Relaxed structures from a DFT study of these cases:
- an O vacancy with added 2 H near the interface of amorphous HfO2 on amorphous In3GaZn2O8
- an O vacancy near the interface of amorphous HfO2 on amorphous In3GaZn2O8

They can include metastable forms and reference structures, such as a clean host or a free molecule. Learned potentials proposed many of the starting structures, and made any amorphous part.

A periodic cell (Ga10H2Hf40In30O159Zn20, charge +1, net moment 1 μB), relaxed in HSE06:
261
Lattice="11 0 0 0 11 0 0 0 26.6804" pbc="T T T"
O 5.184 3.284 0.024
H 8.122 1.438 0.092
In 1.784 9.246 0.246
O 4.335 5.75 0.348
O 4.108 0.133 0.555
O 3.55 8.298 0.629
Ga 0.813 4.121 0.695
O 10.411 5.488 0.864
In 9.702 1.859 0.978
O 0.353 7.818 1.104
Zn 4.723 1.826 1.166
O 6.819 9.939 1.208
O 7.095 5.457 1.316
H 7.068 2.418 1.529
Zn 5.453 4.5 1.61
Zn 6.883 7.551 1.597
O 0.836 10.328 1.741
In 9.905 9.354 1.814
O 0.526 2.681 1.91
O 1.9 5.12 1.884
In 4.757 9.667 1.987
In 3.594 6.645 2.077
O 6.507 2.113 2.253
O 8.72 7.627 2.259
O 9.242 0.265 2.406
In 8.824 5.292 2.39
Ga 0.675 6.458 2.382
In 1.721 1.032 2.504
Zn 7.289 0.202 2.587
O 3.485 2.176 2.661
O 9.068 3.209 2.74
O 5.287 7.734 2.771
O 2.052 7.356 3.247
O 3.056 10.404 3.194
Zn 3.026 3.943 3.339
O 4.611 5.093 3.258
O 10.502 5.833 3.638
O 5.707 10.735 3.667
Zn 7.672 2.525 3.934
Zn 4.192 0.859 4.039
In 10.927 3.576 4.04
In 1.615 9.165 3.999
O 10.456 9.165 3.958
O 0.602 1.404 4.326
O 7.861 5.647 4.26
In 9.109 7.482 4.52
In 9.921 0.143 4.561
In 5.704 6.532 4.636
O 7.964 0.69 4.842
O 1.826 4.052 4.797
O 7.139 8.084 4.933
In 6.544 9.909 5.448
O 3.408 1.356 5.646
O 6.99 3.087 5.634
O 9.719 3.7 5.682
O 3.809 6.884 5.752
Ga 8.013 4.672 5.864
O 1.863 9.101 6.024
In 1.466 1.245 6.339
In 2.556 5.262 6.313
O 6.23 5.452 6.334
O 10.659 0.057 6.545
O 9.791 7.93 6.457
O 4.698 9.713 6.487
Ga 3.417 8.381 6.747
In 7.59 1.463 6.905
Zn 5.434 3.566 6.894
Zn 0.193 9.144 7.004
Ga 4.189 0.411 7.054
O 7.491 10.407 7.219
O 5.548 1.561 7.429
O 8.698 5.329 7.483
O 0.941 5.558 7.512
O 3.762 4.203 7.551
In 10.489 4.01 7.702
Ga 9.076 7.085 7.886
O 2.634 0.335 7.987
O 0.786 2.326 7.974
O 9.026 2.307 8.069
Zn 6.436 5.996 8.146
O 2.994 8.055 8.539
In 10.231 0.573 8.592
O 7.486 7.604 8.707
O 6.318 4.018 8.8
O 0.43 9.74 8.882
Zn 1.354 6.681 9.056
In 7.003 9.703 9.104
O 10.316 7.035 9.259
Zn 2.063 2.005 9.423
Zn 5.43 1.346 9.47
In 4.317 4.426 9.581
In 2.51 9.877 9.555
O 4.96 10.416 9.571
O 7.285 1.222 9.766
In 7.995 3.337 9.774
O 9.993 4.242 9.802
O 5.327 6.344 9.757
O 9.012 10.049 9.761
O 3.959 2.433 9.915
O 2.666 5.656 10.232
Ga 10.442 8.786 10.282
O 10.41 1.224 10.526
In 3.785 7.343 10.666
O 1.23 7.96 10.729
O 2.267 0.491 10.797
Ga 9.753 5.913 10.775
In 6.97 7.058 11.001
O 6.55 9.056 11.126
O 1.627 3.009 11.193
O 7.968 5.272 11.159
In 8.53 0.592 11.286
O 9.117 7.666 11.333
O 3.481 9.141 11.537
Ga 5.092 10.133 11.543
In 10.599 3.058 11.612
O 8.505 2.713 11.792
Zn 0.708 0.378 11.874
In 3.539 1.938 11.954
O 4.028 4.069 12.093
In 2.035 4.836 12.088
O 10.778 9.68 12.09
O 5.398 0.886 12.216
O 10.857 5.26 12.151
O 5.248 6.798 12.447
In 1.316 8.315 12.786
Zn 8.076 4.252 12.908
O 8.017 10.659 13.011
In 9.097 8.783 13.104
O 10.797 1.517 13.165
Ga 4.969 5.143 13.205
O 2.266 6.494 13.406
O 2.614 1.01 13.582
O 5.165 9.852 13.631
O 6.396 4.159 13.75
O 1.216 3.913 13.928
O 10.656 7.553 13.911
Zn 5.804 8.029 13.912
O 7.664 7.691 14.033
Hf 6.354 0.394 14.174
Zn 3.364 10.363 14.329
O 9.252 4.648 14.39
Hf 0.066 5.642 14.357
Zn 9.795 0.734 14.71
Hf 1.188 2.048 14.669
O 2.227 8.772 14.682
O 4.335 5.315 14.962
O 5.238 1.938 15.051
Hf 3.123 6.964 15.347
O 8.079 0.427 15.367
O 0.495 10.958 15.383
Zn 8.312 6.715 15.51
O 4.887 7.977 15.646
O 10.441 2.434 15.668
Hf 5.844 3.909 15.708
O 1.529 5.848 15.905
O 5.85 10.749 16.133
O 2.484 2.391 16.203
O 10.044 5.979 16.241
O 7.514 2.815 16.334
O 3.126 10.73 16.287
Hf 9.276 3.895 16.375
O 6.986 5.443 16.352
Hf 1.38 9.736 16.625
Hf 4.358 1.225 16.786
O 7.669 7.938 17.032
Hf 5.835 8.928 17.151
Hf 7.815 0.93 17.277
O 4.698 3.407 17.3
O 2.525 7.827 17.297
O 10.823 8.301 17.368
O 0.15 4.11 17.582
Hf 0.645 6.426 17.642
O 9.503 10.672 17.643
Hf 2.029 3.319 17.879
O 9.265 2.059 18.223
O 8.653 4.646 18.182
O 5.962 1.266 18.256
Hf 7.096 6.013 18.311
Hf 9.061 8.802 18.319
O 5.329 7.372 18.382
O 4.535 9.88 18.516
O 7.257 10.031 18.49
O 1.325 10.66 18.453
O 3.39 1.896 18.641
O 2.209 5.171 18.706
O 0.919 2.127 19.104
Hf 10.518 0.547 19.187
O 6.018 4.792 19.328
Hf 3.617 8.134 19.284
Hf 5.264 2.976 19.36
Hf 10.071 3.659 19.37
O 10.707 5.881 19.486
O 8.37 7.168 19.465
O 1.509 7.713 19.732
Hf 2.545 0.636 20.022
O 10.045 9.459 20.006
Hf 5.973 10.704 20.006
O 6.846 2.364 20.439
Hf 1.563 5.771 20.589
O 3.656 6.583 20.611
O 4.549 1.008 20.679
O 9.837 1.921 20.657
O 8.752 4.484 20.689
O 2.784 9.679 20.709
O 5.196 9.045 20.888
O 0.69 0.169 20.953
O 0.501 4.001 20.982
O 4.322 3.631 21.08
Hf 9.358 6.329 21.082
Hf 0.772 9.067 21.171
O 7.417 10.667 21.381
O 2.344 1.884 21.679
Hf 7.537 3.426 21.881
O 0.162 6.969 21.882
Hf 0.347 2.139 21.975
O 8.136 7.635 22.047
Hf 4.436 5.431 22.104
O 6.455 5.135 22.286
O 2.328 5.571 22.475
Hf 4.044 9.073 22.535
Hf 4.168 2.11 22.578
Hf 8.337 9.546 22.621
O 2.083 8.516 22.807
O 10.341 9.432 22.834
O 8.863 5.363 23.021
O 4.279 0.014 23.084
O 6.252 2.251 23.202
O 8.93 2.568 23.195
O 4.975 7.25 23.151
O 0.445 0.797 23.599
O 4.126 3.995 23.567
Hf 7.208 6.582 23.622
O 0.469 3.286 23.721
Hf 1.432 6.818 23.741
O 7.212 8.667 24.095
Hf 9.755 4.171 24.421
O 8.64 10.86 24.369
Hf 7.558 1.689 24.568
O 3.254 1.871 24.577
O 4.092 9.097 24.723
Hf 10.75 10.276 24.702
O 10.998 5.842 24.81
O 5.785 5.686 24.946
O 2.91 6.229 24.982
Hf 4.012 0.06 25.171
Hf 1.14 1.954 25.16
O 0.57 8.351 25.195
O 6.177 0.291 25.321
O 8.011 3.493 25.349
O 8.455 6.358 25.366
Hf 3.874 4.295 25.521
O 1.938 10.749 25.457
Hf 4.593 7.315 25.561
Hf 7.325 9.661 25.915
O 10.751 0.727 26.145
O 10.611 3.24 26.134
O 2.166 3.517 26.234
Zn 7.129 4.992 26.159
Hf 10.155 7.074 26.18
O 9.306 9.097 26.325
O 6.283 7.999 26.426

A periodic cell (Ga10Hf40In30O160Zn20), relaxed in r2SCAN:
260
Lattice="11 0 0 0 11 0 0 0 26.6804" pbc="T T T"
O 7.933 0.99 0.008
O 4.34 5.761 0.326
In 1.78 9.194 0.258
O 4.147 0.141 0.556
Ga 0.825 4.103 0.723
O 3.571 8.298 0.687
O 10.44 5.476 0.905
In 9.621 1.876 0.955
Zn 4.804 1.838 1.096
O 0.342 7.817 1.14
O 6.828 9.816 1.283
O 7.037 5.455 1.376
Zn 6.875 7.556 1.567
In 9.845 9.385 1.81
O 0.858 10.273 1.833
O 1.917 5.095 1.925
O 0.505 2.687 1.952
Zn 5.752 4.135 1.978
In 4.769 9.661 2.027
Zn 7.197 0.518 2.101
In 3.668 6.563 2.087
O 8.723 7.603 2.255
O 9.199 0.3 2.433
O 6.292 2.282 2.44
In 8.82 5.287 2.375
Ga 0.702 6.456 2.402
In 1.748 1.038 2.451
O 3.453 2.225 2.556
O 9.041 3.194 2.762
O 5.306 7.714 2.822
O 3.104 10.465 3.22
Zn 3.014 3.933 3.343
O 4.637 5.039 3.329
O 2.1 7.344 3.253
O 5.782 10.816 3.582
O 10.517 5.832 3.658
Zn 4.324 1.011 3.913
Zn 7.561 2.454 3.916
In 1.615 9.198 3.897
In 10.906 3.548 3.999
O 10.438 9.176 3.958
O 0.616 1.365 4.294
O 7.869 5.645 4.268
In 9.892 0.164 4.535
In 9.13 7.477 4.511
In 5.734 6.549 4.643
O 1.814 3.978 4.823
O 7.977 0.731 4.934
O 7.18 8.1 4.979
In 6.586 9.976 5.339
O 3.455 1.421 5.534
O 6.997 3.096 5.667
O 9.743 3.682 5.686
O 3.818 6.884 5.74
Ga 8.033 4.659 5.858
O 1.863 9.134 5.947
In 1.499 1.31 6.268
In 2.571 5.26 6.286
O 6.239 5.465 6.348
O 4.713 9.726 6.402
O 10.681 0.08 6.522
O 9.824 7.943 6.452
Ga 3.414 8.411 6.679
Ga 4.202 0.434 6.922
In 7.602 1.462 6.95
Zn 5.439 3.575 6.866
Zn 0.223 9.168 6.969
O 7.469 10.387 7.203
O 5.539 1.564 7.421
O 3.762 4.178 7.538
O 8.716 5.338 7.476
O 0.952 5.58 7.487
In 10.502 4.027 7.697
O 2.662 0.369 7.894
Ga 9.081 7.104 7.871
O 0.809 2.34 7.954
O 9.047 2.327 8.101
Zn 6.434 6.018 8.145
O 2.995 8.069 8.483
In 10.283 0.583 8.573
O 7.498 7.602 8.719
O 6.324 4.025 8.789
O 0.48 9.743 8.858
Zn 1.36 6.701 9.023
In 7.001 9.711 9.089
O 10.326 7.045 9.243
Zn 5.401 1.317 9.436
Zn 2.072 2.038 9.4
In 2.586 9.923 9.487
In 4.332 4.429 9.578
O 4.899 10.395 9.589
O 7.263 1.166 9.725
O 9.043 10.039 9.732
In 7.996 3.343 9.778
O 10.015 4.254 9.809
O 5.33 6.367 9.755
O 3.963 2.429 9.903
O 2.661 5.647 10.195
Ga 10.474 8.788 10.262
O 10.422 1.23 10.52
In 3.758 7.357 10.653
O 1.244 7.918 10.718
O 2.267 0.509 10.757
Ga 9.765 5.924 10.771
In 6.979 7.072 11.021
O 6.562 9.087 11.122
O 1.632 3.012 11.184
O 7.972 5.266 11.16
In 8.535 0.568 11.265
O 9.128 7.671 11.332
In 10.596 3.06 11.632
O 3.455 9.148 11.573
Ga 5.083 10.13 11.568
O 8.481 2.696 11.786
Zn 0.731 0.382 11.865
In 3.542 1.944 11.953
O 4.042 4.084 12.072
In 2.034 4.849 12.076
O 10.8 9.683 12.066
O 5.405 0.891 12.221
O 10.855 5.267 12.16
O 5.245 6.815 12.449
In 1.357 8.336 12.777
Zn 8.082 4.252 12.91
O 8.03 10.659 13.018
In 9.12 8.786 13.118
O 10.787 1.499 13.16
Ga 4.976 5.151 13.206
O 2.27 6.489 13.411
O 2.594 0.989 13.568
O 5.171 9.844 13.635
O 6.4 4.155 13.748
O 1.207 3.897 13.924
O 10.681 7.562 13.919
Zn 5.809 8.022 13.935
O 7.667 7.647 14.001
Hf 6.354 0.397 14.192
Zn 3.368 10.365 14.341
O 9.261 4.627 14.387
Hf 0.068 5.644 14.371
Zn 9.784 0.706 14.7
Hf 1.177 2.038 14.682
O 2.247 8.768 14.688
O 5.221 1.934 15.05
O 4.33 5.307 14.963
O 8.079 0.4 15.382
Hf 3.122 6.96 15.362
O 0.482 10.931 15.371
Zn 8.309 6.714 15.517
O 10.427 2.408 15.674
Hf 5.839 3.901 15.717
O 4.892 7.97 15.654
O 1.526 5.835 15.919
O 5.835 10.742 16.132
O 2.474 2.392 16.205
O 10.033 5.975 16.247
O 7.513 2.802 16.326
O 6.981 5.441 16.35
O 3.11 10.736 16.288
Hf 9.275 3.888 16.387
Hf 1.369 9.729 16.646
Hf 4.354 1.216 16.807
O 7.668 7.942 17.017
Hf 5.83 8.926 17.168
Hf 7.818 0.921 17.298
O 4.697 3.403 17.308
O 2.521 7.825 17.296
O 10.818 8.293 17.376
O 0.138 4.098 17.588
O 9.51 10.666 17.65
Hf 0.65 6.424 17.673
Hf 2.018 3.312 17.895
O 9.247 2.053 18.249
O 8.635 4.63 18.193
O 5.963 1.264 18.263
Hf 7.086 6.004 18.321
Hf 9.054 8.792 18.329
O 5.324 7.362 18.388
O 4.524 9.884 18.507
O 7.255 10.027 18.497
O 1.314 10.656 18.459
O 3.379 1.882 18.65
O 2.213 5.16 18.723
O 0.903 2.122 19.115
Hf 10.508 0.538 19.215
O 6.006 4.787 19.338
Hf 3.618 8.132 19.313
Hf 5.26 2.969 19.394
Hf 10.051 3.654 19.403
O 10.689 5.859 19.49
O 8.359 7.157 19.463
O 1.498 7.693 19.72
O 10.025 9.451 20.02
Hf 5.97 10.701 20.029
Hf 2.541 0.637 20.058
O 6.841 2.346 20.464
Hf 1.556 5.758 20.618
O 3.659 6.59 20.649
O 4.545 1.008 20.692
O 9.827 1.911 20.691
O 8.727 4.459 20.727
O 2.768 9.667 20.703
O 5.175 9.032 20.871
O 0.68 0.155 20.977
O 0.492 3.994 21.004
O 4.326 3.632 21.111
Hf 9.333 6.311 21.112
Hf 0.758 9.051 21.187
O 7.406 10.649 21.392
O 2.331 1.895 21.693
O 0.146 6.948 21.88
Hf 0.337 2.136 22.022
Hf 7.515 3.378 21.955
O 8.107 7.618 22.049
Hf 4.448 5.428 22.159
O 6.463 5.11 22.333
O 2.317 5.555 22.494
Hf 4.02 9.043 22.542
Hf 4.176 2.107 22.627
Hf 8.354 9.53 22.636
O 2.064 8.491 22.796
O 10.362 9.4 22.845
O 8.883 5.377 23.06
O 4.204 10.984 23.059
O 5.003 7.262 23.167
O 6.222 2.244 23.257
O 8.916 2.57 23.268
O 0.45 0.779 23.625
O 4.1 3.997 23.606
Hf 7.237 6.577 23.7
O 0.461 3.282 23.763
Hf 1.423 6.801 23.774
O 7.318 8.649 24.158
O 8.674 10.855 24.324
Hf 9.719 4.17 24.478
O 3.228 1.834 24.58
Hf 7.555 1.631 24.713
O 3.988 9.053 24.724
Hf 10.739 10.262 24.735
O 0.003 5.822 24.856
O 5.787 5.68 24.95
O 2.899 6.238 24.985
Hf 3.988 0.014 25.163
O 6.074 0.16 25.156
Hf 1.139 1.941 25.19
O 0.567 8.329 25.209
O 8.453 6.283 25.444
O 8.039 3.475 25.455
O 1.907 10.724 25.505
Hf 3.885 4.306 25.579
Hf 4.61 7.316 25.589
Hf 7.358 9.771 25.967
O 10.765 0.717 26.199
O 10.612 3.228 26.182
Zn 6.953 4.834 26.249
Hf 10.139 7.053 26.21
O 2.185 3.482 26.285
O 9.343 9.104 26.347
O 6.292 8.035 26.403
O 5.268 3.308 26.651
